Relaxed structures from a DFT study of interstitial H in amorphous In-Ga-Zn oxide (In:Ga:Zn = 2:1:3)

They can include metastable forms and reference structures, such as a clean host or a free molecule. Learned potentials proposed many of the starting structures, and made any amorphous part.

A periodic cell (Ga12HIn24O90Zn36, charge +1), relaxed in r2SCAN:
163
Lattice="12.5601 0 0 0 12.5601 0 0 0 12.5601" pbc="T T T"
O 3.132 0.58 0.05
O 12.552 1.345 0.201
In 8.717 2.699 0.295
Zn 10.767 5.368 0.255
O 0.949 11.03 0.315
O 5.625 2.202 0.47
O 8.874 4.984 0.481
Zn 2.961 8.294 0.494
In 9.19 9.738 0.45
Ga 6.14 0.472 0.667
O 7.889 0.728 1.001
In 3.529 2.545 0.994
Zn 12.355 7.812 1.121
O 10.294 11.635 1.086
O 7.087 9.904 1.175
In 3.09 11.285 1.336
O 10.315 1.738 1.371
O 1.431 3.193 1.395
O 3.722 4.879 1.534
O 6.683 6.538 1.457
O 11.985 5.943 1.576
In 1.618 5.36 1.727
O 1.707 7.504 1.746
Zn 12.182 11.182 1.797
O 5.246 11.923 1.837
Ga 9.178 0.255 2.21
Ga 7.835 5.211 2.162
In 12.409 2.055 2.32
O 7.997 3.338 2.308
Zn 7.403 8.163 2.253
O 9.288 8.818 2.318
O 12.292 9.322 2.437
Zn 5.044 5.935 2.46
O 3.409 9.541 2.656
Ga 6.429 10.809 2.832
O 4.408 2.338 2.946
O 2.623 12.521 2.908
O 12.301 0.1 3.007
Zn 6.224 3.079 3.249
Zn 10.971 5.637 3.221
O 9.05 6.104 3.178
O 8.049 11.603 3.313
Zn 4.385 0.448 3.423
O 11.418 3.675 3.416
Ga 10.75 8.861 3.412
In 1.584 9.009 3.5
Zn 9.5 3.043 3.677
O 6.325 4.995 3.706
O 6.457 9.162 3.753
O 9.5 1.065 3.882
Zn 2.985 3.24 3.938
O 1.748 4.832 3.863
O 4.258 6.831 4.043
Zn 4.53 8.809 4.104
O 1.317 2.131 4.196
O 11.241 7.301 4.208
Zn 10.887 12.34 4.318
O 5.534 11.896 4.447
O 10.627 10.389 4.472
In 1.356 0.025 4.601
Zn 8.718 10.204 4.651
Zn 2.55 6.253 4.822
O 1.116 10.549 4.772
O 6.997 2.369 4.884
In 7.396 0.306 5.099
In 0.269 3.699 5.095
In 8.529 6.35 5.153
O 9.261 4.264 5.284
O 1.666 7.873 5.32
O 4.091 3.595 5.54
In 5.23 5.543 5.505
O 8.723 8.465 5.593
Zn 12.346 7.429 5.755
O 12.013 12.415 5.911
Zn 12.161 10.427 5.97
O 4.597 9.252 6.058
O 7.652 10.987 6.12
O 12.363 5.522 6.204
O 6.741 6.768 6.237
Zn 4.713 11.903 6.222
O 2.842 0.338 6.264
Zn 8.354 2.805 6.255
In 6.706 8.959 6.276
Zn 5.663 2.735 6.358
O 11.498 2.78 6.475
O 8.835 0.928 6.608
Zn 2.998 2.245 6.645
Zn 10.717 1.027 6.689
O 5.872 0.912 6.784
O 3.324 6.17 6.784
O 11.601 8.812 6.914
O 1.479 3.41 7.032
In 10.541 4.567 7.045
O 9.355 6.283 7.188
In 2.974 8.375 7.172
Zn 9.778 8.235 7.256
O 5.925 4.469 7.425
In 1.304 5.428 7.727
O 1.677 9.974 7.656
Zn 8.449 11.787 7.686
O 8.722 3.574 8.024
Zn 4.161 4.809 8.149
In 2.39 11.835 8.117
O 4.569 11.585 8.204
In 7.654 5.481 8.277
O 7.1 9.433 8.297
In 0.139 2.445 8.377
O 3.748 2.777 8.4
O 10.276 11.353 8.397
O 0.616 0.333 8.503
Zn 0.231 8.95 8.463
Zn 5.923 0.512 8.647
O 1.18 7.284 8.648
O 10.797 1.533 8.815
O 11.893 4.464 8.786
Zn 5.353 9.994 8.928
H 4.433 2.281 8.974
O 3.835 8.692 9.138
O 7.76 0.255 9.2
O 9.462 8.474 9.22
Ga 11.541 12.441 9.23
O 2.655 5.138 9.376
In 8.847 2.074 9.529
O 6.72 6.815 9.64
Ga 10.105 10.134 9.735
Ga 7.624 8.516 9.908
Zn 2.737 3.303 10.04
O 9.067 5.455 10.012
O 11.889 9.707 9.953
O 5.191 1.64 10.062
Ga 10.812 4.944 10.198
O 1.128 2.277 10.345
Zn 4.955 7.511 10.309
O 2.679 11.722 10.268
Zn 2.974 9.755 10.591
In 1.609 6.682 10.657
O 6.038 9.188 10.685
Zn 4.284 0.176 10.995
O 7.639 2.934 11.047
Zn 10.292 7.686 10.957
O 11.837 12.072 11.022
O 11.616 6.367 11.093
O 8.946 10.567 11.084
Zn 7.964 12.246 11.076
Ga 5.747 2.997 11.308
O 9.451 1.045 11.355
O 1.478 8.686 11.421
In 1.299 0.251 11.498
O 5.856 4.874 11.49
O 3.753 3.364 11.623
O 10.978 3.737 11.636
In 7.626 5.91 11.58
O 3.615 7.03 11.617
O 8.461 7.902 11.656
Ga 0.046 9.871 11.658
O 6.058 12.019 11.667
In 0.438 3.354 12.009
O 1.431 5.193 12.098
Zn 4.06 5.25 12.178
Zn 5.796 10.095 12.332
Ga 10.862 0.529 12.415
O 3.824 9.951 12.422
O 11.202 8.9 12.458

A periodic cell (Ga12HIn24O90Zn36, charge +1), relaxed in HSE06:
163
Lattice="12.5601 0 0 0 12.5601 0 0 0 12.5601" pbc="T T T"
O 3.118 0.576 0.064
O 12.557 1.353 0.208
Zn 10.767 5.365 0.249
In 8.709 2.703 0.299
O 0.945 11.021 0.301
O 5.606 2.182 0.465
O 8.867 4.981 0.475
Zn 2.956 8.29 0.494
In 9.206 9.767 0.462
Ga 6.146 0.466 0.665
O 7.885 0.744 1.01
In 3.523 2.546 0.988
Zn 12.356 7.802 1.131
O 10.295 11.656 1.092
O 7.108 9.925 1.165
In 3.104 11.278 1.344
O 10.315 1.759 1.351
O 1.428 3.194 1.391
O 3.709 4.883 1.538
O 6.681 6.541 1.486
O 11.985 5.933 1.579
In 1.613 5.358 1.721
O 1.706 7.495 1.751
Zn 12.187 11.189 1.79
O 5.257 11.92 1.84
Ga 9.179 0.276 2.207
Ga 7.837 5.216 2.159
Zn 7.404 8.179 2.236
In 12.409 2.063 2.318
O 7.999 3.348 2.301
O 9.301 8.81 2.295
O 12.294 9.324 2.438
Zn 5.043 5.924 2.469
O 3.392 9.533 2.66
Ga 6.445 10.819 2.827
O 4.396 2.34 2.932
O 2.626 12.486 2.92
O 12.319 0.116 2.995
Zn 6.231 3.068 3.248
Zn 10.979 5.639 3.222
O 9.051 6.082 3.193
O 8.046 11.626 3.329
Zn 4.381 0.451 3.411
O 11.439 3.667 3.424
Ga 10.749 8.864 3.404
In 1.576 9.019 3.501
Zn 9.512 3.05 3.667
O 6.31 4.974 3.706
O 6.453 9.178 3.735
O 9.532 1.075 3.857
Zn 2.984 3.253 3.934
O 1.738 4.835 3.86
O 4.261 6.817 4.054
Zn 4.537 8.797 4.098
O 1.327 2.129 4.222
O 11.235 7.31 4.206
Zn 10.902 12.342 4.3
O 10.616 10.39 4.455
O 5.526 11.916 4.461
In 1.353 0.024 4.599
Zn 8.716 10.216 4.674
Zn 2.547 6.253 4.824
O 1.103 10.555 4.762
O 6.997 2.349 4.883
In 7.376 0.295 5.113
In 0.275 3.697 5.102
In 8.545 6.348 5.157
O 9.271 4.262 5.29
O 1.665 7.883 5.304
O 4.08 3.603 5.549
In 5.244 5.543 5.489
O 8.724 8.461 5.598
Zn 12.35 7.425 5.746
O 12.011 12.414 5.897
Zn 12.143 10.427 5.952
O 4.612 9.198 6.059
O 7.643 10.982 6.136
Zn 8.372 2.786 6.239
O 12.364 5.517 6.21
O 6.752 6.762 6.192
Zn 4.699 11.963 6.237
O 2.824 0.337 6.282
Zn 5.661 2.745 6.342
In 6.711 8.94 6.27
O 11.508 2.793 6.482
O 8.856 0.908 6.564
Zn 10.738 1.04 6.691
Zn 2.972 2.252 6.651
O 5.88 0.932 6.804
O 3.293 6.181 6.788
O 11.606 8.81 6.914
In 10.538 4.562 7.045
O 1.466 3.421 7.06
O 9.348 6.269 7.192
In 2.988 8.374 7.162
Zn 9.783 8.226 7.264
O 5.928 4.487 7.401
In 1.284 5.434 7.743
O 1.703 9.96 7.671
Zn 8.473 11.816 7.678
O 8.712 3.552 8.015
Zn 4.14 4.801 8.102
In 2.377 11.829 8.127
O 4.559 11.587 8.212
In 7.656 5.457 8.269
O 7.08 9.376 8.282
In 0.132 2.457 8.394
O 3.753 2.784 8.397
O 10.279 11.365 8.42
O 0.613 0.346 8.492
Zn 0.238 8.944 8.465
Zn 5.917 0.519 8.662
O 1.142 7.26 8.69
O 10.795 1.543 8.812
O 11.87 4.465 8.786
Zn 5.348 9.977 8.9
H 4.43 2.291 8.966
O 3.827 8.684 9.137
O 7.764 0.274 9.193
O 9.466 8.495 9.228
Ga 11.546 12.459 9.236
O 2.655 5.138 9.367
In 8.849 2.082 9.539
O 6.72 6.786 9.626
Ga 10.119 10.144 9.751
Ga 7.616 8.485 9.894
Zn 2.746 3.309 10.043
O 9.047 5.403 9.995
O 11.908 9.739 9.959
O 5.175 1.647 10.07
Ga 10.8 4.937 10.203
O 1.132 2.287 10.35
Zn 4.962 7.516 10.301
O 2.663 11.728 10.273
Zn 2.974 9.758 10.598
In 1.663 6.67 10.658
O 6.044 9.186 10.67
Zn 4.271 0.185 11.01
Zn 10.27 7.702 10.974
O 11.839 12.115 11.02
O 7.636 2.915 11.058
O 11.548 6.356 11.124
O 8.973 10.577 11.106
Zn 7.972 12.248 11.062
Ga 5.747 2.988 11.317
O 9.448 1.053 11.353
O 1.488 8.666 11.425
In 1.291 0.245 11.517
O 5.879 4.859 11.509
O 3.752 3.37 11.633
O 10.993 3.729 11.631
In 7.643 5.885 11.555
O 3.632 7.021 11.62
O 8.433 7.882 11.636
Ga 0.059 9.844 11.662
O 6.061 12.024 11.665
In 0.441 3.353 12.008
O 1.405 5.2 12.093
Zn 4.093 5.249 12.197
Zn 5.809 10.098 12.316
Ga 10.861 0.552 12.412
O 3.829 9.953 12.434
O 11.203 8.902 12.459

A periodic cell (Ga12In24O90Zn36), relaxed in r2SCAN:
162
Lattice="12.5601 0 0 0 12.5601 0 0 0 12.5601" pbc="T T T"
O 3.124 0.544 0.086
O 0.006 1.423 0.151
O 0.933 11.018 0.294
In 8.544 2.625 0.358
Zn 2.918 8.27 0.411
In 9.204 9.731 0.425
O 5.653 2.208 0.498
O 8.837 4.868 0.522
Zn 10.734 5.044 0.461
Ga 6.104 0.449 0.676
In 3.541 2.525 1.013
O 7.849 0.682 1.056
Zn 12.318 7.805 1.078
O 10.289 11.65 1.067
O 7.108 9.901 1.187
O 10.285 1.761 1.34
In 3.088 11.258 1.346
O 1.464 3.219 1.386
O 6.729 6.537 1.413
O 3.722 4.904 1.53
O 11.942 5.95 1.558
In 1.622 5.388 1.738
O 1.678 7.533 1.711
Zn 12.166 11.185 1.775
O 5.241 11.893 1.853
Ga 9.19 0.236 2.222
Ga 7.789 5.173 2.234
In 12.412 2.086 2.254
Zn 7.434 8.158 2.259
O 9.322 8.788 2.278
O 7.961 3.291 2.38
Zn 5.043 5.973 2.41
O 12.271 9.316 2.404
O 3.408 9.549 2.668
O 4.394 2.306 2.947
Ga 6.455 10.808 2.854
O 2.619 12.517 2.899
O 12.294 0.129 2.962
Zn 10.966 5.665 3.247
O 9.039 6.099 3.187
Zn 6.168 3.077 3.343
O 8.073 11.598 3.346
Zn 4.373 0.421 3.445
O 11.399 3.691 3.381
Ga 10.748 8.874 3.411
In 1.572 9.002 3.468
O 6.324 5.016 3.639
Zn 9.491 3.047 3.72
O 6.465 9.155 3.754
O 9.511 1.071 3.882
Zn 2.975 3.268 3.915
O 1.722 4.857 3.853
O 4.264 6.849 4.008
Zn 4.532 8.818 4.11
O 1.308 2.145 4.151
O 11.224 7.317 4.235
Zn 10.915 12.36 4.307
O 10.657 10.407 4.46
O 5.556 11.896 4.452
In 1.35 0.038 4.575
Zn 8.77 10.275 4.737
O 1.09 10.559 4.712
Zn 2.578 6.251 4.818
O 6.97 2.417 4.965
In 7.384 0.354 5.127
In 0.25 3.694 5.072
In 8.566 6.395 5.174
O 9.268 4.292 5.311
O 1.674 7.877 5.283
O 4.162 3.65 5.423
In 5.259 5.556 5.48
O 8.766 8.51 5.618
Zn 12.372 7.43 5.766
O 12.016 12.422 5.905
Zn 12.208 10.431 5.984
O 6.737 6.852 6.113
O 4.592 9.31 6.057
O 2.841 0.321 6.217
O 12.379 5.523 6.203
O 7.647 11.024 6.152
Zn 4.731 11.881 6.244
Zn 8.312 2.864 6.306
In 6.711 8.993 6.259
Zn 5.584 2.751 6.538
O 11.484 2.777 6.454
O 8.831 0.98 6.631
Zn 2.995 2.244 6.569
Zn 10.712 1.03 6.695
O 3.37 6.166 6.748
O 5.904 0.876 6.782
O 11.621 8.819 6.923
O 1.465 3.372 6.953
In 10.569 4.574 7.059
O 9.364 6.298 7.222
In 2.977 8.368 7.166
Zn 9.797 8.259 7.276
O 6.016 4.576 7.409
O 1.668 9.989 7.601
In 1.362 5.372 7.709
Zn 8.346 11.884 7.739
O 4.011 2.791 8.095
O 8.764 3.605 8.077
Zn 4.177 4.777 8.126
In 2.384 11.835 8.099
O 4.545 11.633 8.241
O 7.105 9.415 8.301
In 0.184 2.425 8.371
In 7.728 5.479 8.369
O 10.19 11.408 8.423
O 0.593 0.304 8.461
O 1.332 7.317 8.5
Zn 0.264 8.926 8.47
Zn 5.716 0.781 8.674
O 10.815 1.556 8.837
O 11.957 4.426 8.751
Zn 5.387 10.051 8.925
O 3.889 8.726 9.108
O 7.623 0.369 9.212
O 9.488 8.489 9.23
Ga 11.529 12.438 9.225
O 2.641 5.002 9.372
In 8.854 2.09 9.555
O 6.783 6.808 9.701
Ga 10.123 10.145 9.732
Zn 3.184 2.874 9.83
Ga 7.658 8.535 9.932
O 11.95 9.863 9.883
O 9.207 5.513 10.128
O 5.02 1.651 10.233
Ga 10.994 5.033 10.207
O 1.332 2.205 10.259
Zn 4.987 7.526 10.281
O 2.644 11.696 10.269
In 1.599 6.673 10.557
Zn 2.998 9.746 10.556
O 11.882 6.579 10.675
O 6.069 9.196 10.695
Zn 10.31 7.592 10.937
Zn 4.258 0.066 11.041
O 7.601 2.973 11.043
O 11.802 12.143 11.029
Zn 7.92 12.232 11.021
O 8.923 10.564 11.058
Ga 5.715 3.018 11.343
O 1.495 8.693 11.348
O 9.387 1.063 11.376
In 1.288 0.245 11.502
O 5.809 4.883 11.528
O 3.621 7.048 11.545
O 11.262 3.847 11.616
Ga 0.068 9.857 11.616
O 3.613 3.371 11.659
In 7.618 5.906 11.658
O 8.51 7.891 11.682
O 6.05 11.983 11.69
In 0.756 3.389 11.883
Zn 3.938 5.247 12.125
O 1.478 5.314 12.141
Ga 10.856 0.601 12.397
O 11.211 8.892 12.386
O 3.825 9.938 12.414
Zn 5.798 10.058 12.363

A periodic cell (Ga12HIn24O90Zn36, charge -1), relaxed in r2SCAN:
163
Lattice="12.5601 0 0 0 12.5601 0 0 0 12.5601" pbc="T T T"
O 3.149 0.595 0.039
O 12.535 1.388 0.255
O 0.915 11.028 0.299
O 5.683 2.216 0.409
In 8.474 2.616 0.386
Zn 2.914 8.29 0.369
In 9.182 9.66 0.389
O 8.784 4.868 0.543
Zn 10.666 5.051 0.492
Ga 6.077 0.438 0.625
In 3.566 2.542 0.987
O 7.802 0.673 1.087
Zn 12.295 7.798 1.055
O 10.251 11.642 1.071
O 7.072 9.915 1.164
In 3.095 11.289 1.3
O 10.22 1.774 1.37
O 1.494 3.223 1.429
O 3.731 4.913 1.524
O 6.659 6.564 1.526
O 11.933 5.953 1.55
In 1.633 5.406 1.73
O 1.676 7.552 1.686
Zn 12.128 11.182 1.773
O 5.221 11.908 1.824
Ga 9.169 0.215 2.234
Ga 7.733 5.191 2.228
In 12.402 2.08 2.291
Zn 7.398 8.182 2.26
O 9.294 8.764 2.266
O 7.91 3.309 2.388
O 12.231 9.294 2.391
Zn 5.011 5.985 2.455
O 3.408 9.585 2.66
O 2.591 0.016 2.806
Ga 6.434 10.825 2.836
O 4.388 2.312 2.931
O 12.239 0.113 2.97
Zn 10.961 5.672 3.234
O 9.026 6.053 3.172
Zn 6.151 3.066 3.335
O 8.06 11.58 3.347
O 11.374 3.703 3.364
Ga 10.712 8.893 3.412
In 1.558 9.02 3.417
Zn 4.329 0.416 3.452
Zn 9.469 3.039 3.71
O 6.249 4.985 3.714
O 1.716 4.885 3.833
O 6.455 9.176 3.768
O 9.492 1.053 3.897
Zn 2.922 3.247 3.887
O 4.242 6.873 4.037
O 1.243 2.163 4.099
Zn 4.522 8.842 4.088
O 11.094 7.316 4.281
Zn 10.896 12.311 4.349
O 5.57 11.917 4.417
In 1.338 0.046 4.503
O 10.603 10.391 4.471
O 1.06 10.576 4.625
Zn 2.514 6.309 4.798
Zn 8.735 10.273 4.767
O 7.043 2.42 4.935
In 7.411 0.347 5.108
In 0.217 3.733 5.06
In 8.678 6.404 5.159
O 9.32 4.289 5.326
O 1.616 7.936 5.259
O 4.103 3.546 5.447
In 5.165 5.535 5.51
O 8.704 8.505 5.658
Zn 12.319 7.474 5.762
O 12.045 12.436 5.895
O 2.902 0.26 5.985
O 4.605 9.291 6.047
O 12.341 5.573 6.204
O 6.793 6.692 6.225
Zn 12.467 10.502 6.168
O 7.615 11.04 6.186
Zn 4.711 11.873 6.205
Zn 8.413 2.842 6.297
In 6.696 8.957 6.295
Zn 5.665 2.762 6.373
Zn 3.033 2.218 6.516
O 11.518 2.798 6.484
O 8.877 0.975 6.621
O 5.853 0.932 6.742
O 3.312 6.23 6.677
Zn 10.783 1.047 6.756
O 1.519 3.471 6.784
O 11.656 8.861 6.96
In 10.602 4.568 7.157
O 9.43 6.319 7.205
In 2.932 8.489 7.158
Zn 9.832 8.286 7.286
O 5.786 4.437 7.439
O 1.608 10.168 7.536
In 1.382 5.392 7.649
Zn 8.365 11.92 7.745
In 7.557 5.561 8.047
O 8.681 3.707 8.064
In 2.413 12.094 8.109
O 4.602 11.648 8.217
O 2.792 1.672 8.327
In 0.445 2.369 8.331
O 7.093 9.362 8.316
O 0.434 0.25 8.449
Zn 4.256 5.351 8.373
O 1.417 7.347 8.49
Zn 0.315 8.965 8.51
O 10.142 11.462 8.493
Zn 5.748 0.726 8.633
H 4.961 6.749 8.665
O 12.117 4.385 8.754
O 10.782 1.687 8.857
Zn 5.394 10.056 8.932
O 3.78 8.93 9.098
O 7.632 0.443 9.204
O 9.524 8.522 9.225
Ga 11.413 0.006 9.304
O 2.646 4.828 9.285
In 8.847 2.191 9.57
O 7.076 6.718 9.663
Zn 3.09 2.856 9.818
Ga 10.147 10.162 9.767
Ga 7.696 8.488 9.949
O 11.971 9.891 9.904
O 5.033 1.839 10.046
Zn 4.902 7.516 10.129
O 9.52 5.575 10.24
Ga 11.246 5.002 10.254
O 2.632 11.786 10.273
O 1.193 2.173 10.403
O 12.039 6.628 10.626
In 1.627 6.705 10.565
Zn 2.956 9.872 10.566
O 6.05 9.078 10.678
Zn 10.309 7.475 10.839
Zn 4.238 0.24 10.936
O 7.632 3.141 11.038
Zn 7.926 12.248 10.992
O 8.891 10.568 11.056
O 11.724 12.18 11.075
Ga 5.703 3.104 11.282
O 9.333 1.109 11.403
O 1.511 8.731 11.36
In 1.24 0.265 11.519
O 5.803 4.952 11.503
In 7.746 5.751 11.465
O 3.602 7.063 11.5
O 3.631 3.39 11.628
Ga 0.058 9.847 11.636
O 6.009 12.023 11.601
O 11.32 3.86 11.708
O 8.536 7.87 11.688
In 0.769 3.381 11.982
O 1.53 5.313 12.14
Zn 3.947 5.278 12.13
Zn 5.795 10.051 12.295
Ga 10.809 0.623 12.445
O 11.201 8.868 12.366
O 3.828 9.958 12.403

A periodic cell (Ga12HIn24O90Zn36, charge -1), relaxed in HSE06:
163
Lattice="12.5601 0 0 0 12.5601 0 0 0 12.5601" pbc="T T T"
O 3.138 0.593 0.057
O 12.537 1.391 0.272
O 0.908 11.022 0.29
O 5.669 2.2 0.403
In 8.481 2.62 0.387
Zn 2.896 8.292 0.373
In 9.179 9.64 0.375
O 8.775 4.871 0.538
Zn 10.661 5.041 0.47
Ga 6.085 0.433 0.623
In 3.568 2.543 0.98
O 7.806 0.686 1.079
Zn 12.29 7.788 1.069
O 10.252 11.659 1.075
O 7.076 9.924 1.155
In 3.105 11.283 1.312
O 10.218 1.795 1.357
O 1.504 3.217 1.432
O 3.722 4.922 1.524
O 11.922 5.94 1.543
O 6.657 6.563 1.555
In 1.633 5.403 1.722
O 1.668 7.543 1.697
Zn 12.125 11.188 1.768
O 5.229 11.91 1.826
Ga 9.168 0.225 2.227
Ga 7.739 5.195 2.226
O 9.295 8.752 2.242
In 12.413 2.081 2.301
Zn 7.388 8.197 2.252
O 7.912 3.319 2.377
O 12.23 9.296 2.391
Zn 5.012 5.969 2.469
O 3.386 9.575 2.667
Ga 6.438 10.833 2.831
O 2.599 12.546 2.821
O 4.385 2.32 2.915
O 12.256 0.121 2.965
Zn 10.969 5.67 3.232
O 9.028 6.034 3.188
Zn 6.162 3.062 3.333
Zn 4.334 0.426 3.437
O 11.395 3.694 3.371
Ga 10.705 8.893 3.398
In 1.544 9.026 3.42
O 8.043 11.604 3.352
Zn 9.483 3.033 3.697
O 6.241 4.97 3.726
O 1.707 4.889 3.826
O 6.443 9.194 3.756
O 9.516 1.049 3.876
Zn 2.92 3.258 3.873
O 4.243 6.857 4.046
O 1.249 2.161 4.11
Zn 4.517 8.829 4.092
O 11.1 7.324 4.267
Zn 10.909 12.295 4.337
O 10.566 10.389 4.437
O 5.562 11.94 4.431
In 1.338 0.041 4.501
O 1.05 10.579 4.617
Zn 2.509 6.313 4.796
Zn 8.712 10.269 4.771
O 7.051 2.398 4.929
In 7.405 0.336 5.115
In 0.224 3.728 5.066
In 8.678 6.391 5.16
O 1.616 7.942 5.25
O 9.322 4.281 5.329
O 4.087 3.541 5.448
In 5.159 5.534 5.506
O 8.687 8.489 5.654
Zn 12.319 7.473 5.751
O 12.048 12.429 5.885
O 2.876 0.266 6.001
O 4.609 9.214 6.059
O 12.348 5.57 6.205
O 6.8 6.67 6.206
Zn 12.503 10.508 6.191
O 7.609 11.035 6.197
Zn 4.703 11.953 6.218
Zn 5.663 2.773 6.341
Zn 8.434 2.823 6.291
In 6.692 8.935 6.295
Zn 3.003 2.224 6.52
O 11.519 2.808 6.48
O 8.899 0.959 6.588
O 3.302 6.227 6.68
O 5.869 0.958 6.764
Zn 10.81 1.052 6.759
O 1.501 3.479 6.801
O 11.66 8.858 6.958
In 10.605 4.564 7.147
O 9.432 6.304 7.196
In 2.926 8.486 7.168
Zn 9.834 8.278 7.278
O 5.778 4.446 7.419
O 1.612 10.174 7.547
In 1.377 5.396 7.653
Zn 8.39 11.943 7.735
In 7.549 5.542 8.008
O 8.679 3.702 8.065
In 2.402 12.109 8.124
O 4.592 11.662 8.221
O 2.777 1.68 8.336
In 0.451 2.379 8.349
O 7.06 9.316 8.304
O 0.422 0.271 8.437
Zn 4.249 5.37 8.359
O 1.428 7.346 8.493
Zn 0.309 8.959 8.515
O 10.149 11.474 8.515
Zn 5.757 0.731 8.649
O 12.113 4.381 8.743
H 4.989 6.754 8.691
O 10.775 1.696 8.857
Zn 5.381 10.048 8.904
O 3.759 8.951 9.103
O 7.647 0.457 9.205
O 9.512 8.54 9.216
Ga 11.414 0.025 9.315
O 2.642 4.839 9.281
In 8.852 2.197 9.577
O 7.123 6.67 9.636
Zn 3.083 2.869 9.826
Ga 10.144 10.168 9.775
Ga 7.68 8.447 9.925
O 11.964 9.891 9.917
O 5.029 1.844 10.056
Zn 4.857 7.548 10.14
Ga 11.28 5.005 10.254
O 9.56 5.573 10.289
O 2.618 11.803 10.282
O 1.194 2.174 10.421
O 12.057 6.636 10.595
In 1.627 6.699 10.572
Zn 2.937 9.889 10.58
O 6.052 9.06 10.668
Zn 10.307 7.471 10.814
Zn 4.228 0.253 10.955
O 7.638 3.127 11.047
Zn 7.942 12.259 10.993
O 8.919 10.588 11.079
O 11.737 12.207 11.076
Ga 5.709 3.1 11.29
O 9.345 1.121 11.401
In 7.762 5.735 11.445
O 1.506 8.726 11.362
In 1.236 0.266 11.542
O 5.825 4.943 11.51
O 3.582 7.054 11.51
O 3.639 3.394 11.637
Ga 0.052 9.833 11.642
O 6.011 12.026 11.602
O 11.349 3.863 11.7
O 8.525 7.868 11.666
In 0.776 3.374 11.997
O 1.511 5.306 12.143
Zn 3.973 5.278 12.138
Zn 5.799 10.051 12.277
O 11.198 8.855 12.367
O 3.825 9.96 12.416
Ga 10.81 0.633 12.451

A periodic cell (Ga12HIn24O90Zn36, charge +1), relaxed in r2SCAN:
163
Lattice="12.5601 0 0 0 12.5601 0 0 0 12.5601" pbc="T T T"
O 3.119 0.531 0.034
O 12.526 1.37 0.232
Zn 10.958 5.337 0.247
Zn 2.882 8.416 0.236
O 5.665 2.229 0.331
O 0.915 11.032 0.276
In 8.659 2.691 0.382
In 9.219 9.699 0.387
O 9.052 5.092 0.46
Ga 6.116 0.485 0.591
In 3.587 2.508 0.93
O 10.232 11.64 1.033
Zn 12.39 7.854 1.096
O 7.786 0.828 1.159
O 7.139 9.933 1.184
O 10.275 1.738 1.366
O 1.537 3.185 1.416
In 3.057 11.293 1.444
O 3.808 4.947 1.603
O 12.092 5.971 1.591
O 6.755 6.544 1.689
O 1.764 7.599 1.651
Zn 12.141 11.241 1.717
In 1.703 5.417 1.767
O 5.237 11.962 1.796
Ga 8.107 5.348 2.061
Ga 9.149 0.218 2.203
O 9.353 8.752 2.247
In 12.463 2.058 2.322
O 8.008 3.498 2.318
Zn 7.445 8.227 2.31
O 12.304 9.404 2.357
Zn 5.143 5.916 2.649
O 3.378 9.644 2.809
Ga 6.403 10.856 2.837
O 2.624 0.058 2.93
O 4.469 2.395 2.92
O 12.285 0.094 2.995
Zn 6.284 3.22 3.254
Zn 11.111 5.667 3.269
O 9.205 6.095 3.289
O 8.086 11.537 3.302
Zn 4.417 0.489 3.422
O 11.436 3.671 3.418
Ga 10.799 8.876 3.35
In 1.532 9.004 3.497
Zn 9.525 3.031 3.709
O 6.465 9.193 3.742
O 9.463 1.057 3.868
Zn 2.955 3.196 3.899
O 1.764 4.832 3.885
O 6.372 5.034 4.096
O 11.57 7.391 4.061
Zn 4.563 8.824 4.113
O 1.289 2.116 4.186
O 4.289 6.848 4.177
Zn 10.855 12.339 4.286
O 10.572 10.366 4.439
O 5.56 11.873 4.379
Zn 8.668 10.086 4.628
In 1.337 12.542 4.613
O 6.951 2.263 4.807
Zn 2.543 6.269 4.818
O 1.05 10.503 4.832
In 7.447 0.217 5.056
In 0.263 3.658 5.126
In 8.272 6.169 5.129
O 9.161 4.152 5.31
O 1.712 7.902 5.364
O 8.656 8.341 5.545
O 3.995 3.505 5.606
In 5.122 5.473 5.75
Zn 12.373 7.408 5.777
Zn 5.379 2.306 5.929
Zn 12.015 10.44 5.925
O 11.932 12.412 5.892
O 2.858 0.21 6.142
O 4.649 9.435 6.06
O 7.662 10.921 6.125
O 12.333 5.497 6.187
Zn 4.708 11.645 6.218
Zn 8.176 2.762 6.298
O 6.657 6.758 6.45
In 6.736 8.946 6.391
O 11.468 2.745 6.486
O 8.763 0.92 6.615
O 5.85 0.713 6.721
Zn 10.641 1.01 6.718
Zn 2.948 2.138 6.769
O 3.289 6.191 6.842
O 11.585 8.803 6.896
O 1.463 3.349 7.043
In 10.47 4.498 7.033
O 9.319 6.221 7.102
In 3.031 8.424 7.075
Zn 9.764 8.138 7.184
In 1.27 5.357 7.732
O 5.733 4.574 7.757
Zn 8.209 11.854 7.752
O 8.572 3.6 8.033
O 1.863 9.968 7.992
In 2.433 12.094 8.186
In 7.625 5.557 8.257
O 4.564 11.536 8.337
In 0.11 2.407 8.419
Zn 0.228 8.923 8.414
O 7.163 9.499 8.391
O 10.106 11.441 8.412
O 0.468 0.304 8.466
Zn 4.138 5.206 8.467
Zn 5.47 0.776 8.641
O 3.386 1.521 8.563
O 11.91 4.436 8.733
O 1.146 7.22 8.659
O 10.681 1.606 8.873
H 5.766 3.271 8.877
O 3.99 8.502 8.992
Zn 5.383 9.989 9.028
O 7.476 0.391 9.191
O 9.519 8.416 9.171
Ga 11.406 12.487 9.253
O 2.562 4.867 9.392
In 8.675 2.128 9.572
O 5.699 2.571 9.574
Ga 10.089 10.105 9.63
O 6.814 6.84 9.693
Zn 3.001 2.865 9.874
O 9.231 5.541 9.948
Zn 2.593 9.576 9.897
O 11.904 9.83 9.858
Ga 7.688 8.563 9.995
Ga 10.92 4.91 10.192
O 2.471 11.549 10.292
O 1.158 2.212 10.365
Zn 5.02 7.461 10.356
In 1.504 6.612 10.659
O 6.039 9.148 10.753
Zn 10.342 7.616 10.881
Zn 7.89 12.148 10.904
O 11.765 6.366 11.037
O 8.853 10.464 10.972
O 11.732 12.137 11.04
O 7.763 3.291 11.167
Zn 4.098 11.889 11.248
Ga 5.803 3.27 11.325
O 1.458 8.706 11.273
O 9.269 1.023 11.382
In 1.244 0.253 11.506
In 7.765 5.818 11.484
O 3.545 7.034 11.508
O 3.783 3.385 11.553
O 11.136 3.746 11.632
O 5.839 5.1 11.643
Ga 0.04 9.907 11.586
O 6.001 12.018 11.605
O 8.537 7.87 11.666
In 0.604 3.341 12.005
O 1.539 5.199 12.168
Zn 3.941 5.287 12.219
Ga 10.788 0.595 12.391
O 11.23 8.885 12.37
Zn 5.809 9.998 12.42
O 3.856 10.096 12.466
